Relaxed surfaces of Zr3NiP2 (Pnma)

Miller indices refer to the conventional cell with roughly a = 10.6 Å, b = 3.7 Å, c = 10.4 Å. A slab's termination, or an adsorbate's site, needn't be the most stable one. Unless it was free, the lattice is the bulk crystal's, which may come from another functional.

A (310) slab (20 Ni, 40 P and 60 Zr atoms), relaxed in r2SCAN:
120
Lattice="10.4324 0 0 0 15.2225 0 0 0 28.5684" pbc="T T F"
P 0.527 14.889 7.596
Zr 0.622 2.25 7.878
Zr 1.478 12.573 8.159
Ni 4.002 12.863 8.299
Zr 3.173 0.158 8.429
P 8.517 2.687 8.409
P 3.304 10.734 8.626
Ni 9.166 0.569 8.756
P 4.723 5.844 8.815
Zr 8.046 13.474 9.026
Zr 4.464 8.423 9.075
Zr 3.843 3.403 9.161
P 5.406 14.122 9.514
Zr 6.584 1.292 9.551
Ni 1.345 3.956 9.55
Zr 2.045 6.38 9.605
P 7.031 9.014 9.595
Zr 5.808 11.341 9.567
P 10.152 11.935 9.925
Ni 6.461 6.876 9.963
P 1.938 1.839 10.121
Zr 7.597 4.459 10.167
Zr 1.212 9.671 10.28
Zr 0.699 14.65 10.287
Zr 9.77 2.424 10.824
Zr 9.062 7.561 10.768
Zr 3.336 12.901 10.825
P 8.507 0.086 10.902
P 10.35 5.196 10.86
Ni 3.615 10.313 10.9
P 5.427 3.034 11.236
P 3.199 8.121 11.337
Zr 8.191 10.702 11.385
Ni 9.148 13.245 11.414
Zr 4.008 0.731 11.501
Zr 4.491 5.691 11.467
Zr 5.822 8.749 12.01
Zr 6.495 13.831 12.002
Zr 1.951 3.835 12.145
P 7.126 6.377 12.091
Ni 1.386 1.26 12.199
P 5.244 11.448 12.165
P 10.278 9.285 12.514
Ni 6.492 4.348 12.646
Zr 0.743 11.955 12.636
P 1.976 14.395 12.648
Zr 7.393 1.791 12.675
Zr 1.212 6.97 12.739
Zr 9.155 4.874 13.247
Zr 9.764 15.041 13.334
Ni 3.87 7.508 13.377
Zr 3.2 10.071 13.43
P 8.489 12.646 13.437
P 10.425 2.508 13.487
P 5.243 0.388 13.847
P 3.255 5.447 13.888
Zr 8.26 8.091 13.872
Ni 9.189 10.639 13.919
Zr 4.528 3.048 13.978
Zr 3.959 13.242 14.058
Zr 6.473 11.143 14.511
Zr 5.905 6.114 14.59
Ni 1.243 13.746 14.649
Zr 2.172 1.072 14.696
P 7.177 3.715 14.681
P 5.19 8.775 14.722
P 0.007 6.655 15.081
P 1.943 11.739 15.131
Zr 7.233 14.314 15.138
Ni 6.562 1.655 15.192
Zr 0.668 9.344 15.235
Zr 1.278 4.288 15.321
Zr 9.221 2.193 15.83
Ni 3.941 4.815 15.922
Zr 3.039 7.372 15.893
P 8.456 9.99 15.921
Zr 9.689 12.43 15.932
P 0.155 15.1 16.055
Zr 8.481 5.328 16.424
Ni 9.046 7.902 16.37
P 5.188 12.937 16.403
P 3.307 2.785 16.477
Zr 4.61 0.414 16.558
Zr 3.937 10.554 16.567
Zr 5.942 3.472 17.101
Zr 6.424 8.432 17.067
P 7.233 1.042 17.231
Ni 1.285 11.14 17.154
Zr 2.241 13.683 17.184
P 5.006 6.129 17.333
P 0.082 3.967 17.708
Zr 0.663 6.738 17.744
P 1.926 9.077 17.666
Zr 7.097 11.484 17.744
Ni 6.817 14.072 17.669
Zr 1.371 1.601 17.8
Zr 9.733 9.735 18.281
Zr 9.221 14.714 18.289
Zr 2.835 4.703 18.401
P 8.495 7.323 18.448
Ni 3.971 2.287 18.606
P 0.28 12.45 18.643
P 3.401 0.149 18.974
Zr 8.388 2.783 18.963
Ni 9.088 5.207 19.018
Zr 3.849 7.871 19.017
Zr 4.624 13.044 19.001
P 5.027 10.263 19.055
Zr 6.589 5.759 19.408
Zr 5.969 0.739 19.494
Zr 2.387 10.911 19.543
P 5.71 3.318 19.754
Ni 1.266 8.593 19.812
P 7.128 13.651 19.942
Zr 7.259 9.005 20.139
P 1.915 6.475 20.159
Ni 6.43 11.523 20.27
Zr 8.954 11.812 20.409
Zr 9.811 6.912 20.691
P 9.905 9.496 20.972
